Relaxed structures: Im-3m Fe(111) on R-3m MgAl2Se4(0001)

1 cell of Fe(111) on 1 of MgAl2Se4(0001), with [01-1] along [1-210]; the film is strained by −4.0% and −4.0% in the plane and +4.5% along its normal. The learned potential PET-MAD placed the film on the substrate, for up to three pairs of terminations. DFT then relaxed up to 6 Å on each side of the interface, with the rest of the substrate held and the rest of the film rigid, and the same atoms of each slab alone.

The interface (Al4Fe14Mg2Se8), relaxed in r2SCAN+rVV10:
28
Lattice="3.8742 0 0 -1.9371 3.3551 0 0 0 50.4" pbc="T T F"
Se 1.94 1.104 7.659
Al 0.003 2.222 8.719
Se 0.001 2.236 11.002
Mg 1.937 1.118 12.436
Se 0 0 13.868
Al 0 0 16.153
Se 1.937 1.118 17.205
Se 0 0 20.524
Al 1.937 1.118 21.576
Se 1.937 1.118 23.861
Mg 0 0 25.293
Se -0.017 2.227 26.721
Al -0.048 2.189 29.002
Se 1.858 3.294 30.057
Fe -0.3 2.047 31.697
Fe 1.62 3.155 32.522
Fe 1.615 0.915 33.292
Fe -0.336 2.029 34.161
Fe 1.593 3.144 35.011
Fe 1.587 0.903 35.876
Fe -0.356 2.022 36.724
Fe 1.577 3.14 37.551
Fe 1.577 0.903 38.412
Fe -0.36 2.021 39.273
Fe 1.577 3.14 40.134
Fe 1.577 0.903 40.994
Fe -0.36 2.021 41.855
Fe 1.577 3.14 42.716

The strained slab of Im-3m Fe(111) alone (Fe14), relaxed in r2SCAN+rVV10:
14
Lattice="3.8742 0 0 -1.9371 3.3551 0 0 0 25.6" pbc="T T F"
Fe -0.428 1.966 7.332
Fe 1.509 3.084 8.194
Fe 1.507 0.849 8.887
Fe -0.431 1.968 9.845
Fe 1.506 3.086 10.691
Fe 1.505 0.85 11.537
Fe -0.433 1.969 12.408
Fe 1.502 3.089 13.23
Fe 1.502 0.852 14.091
Fe -0.435 1.97 14.952
Fe 1.502 3.089 15.813
Fe 1.502 0.852 16.674
Fe -0.435 1.97 17.535
Fe 1.502 3.089 18.395
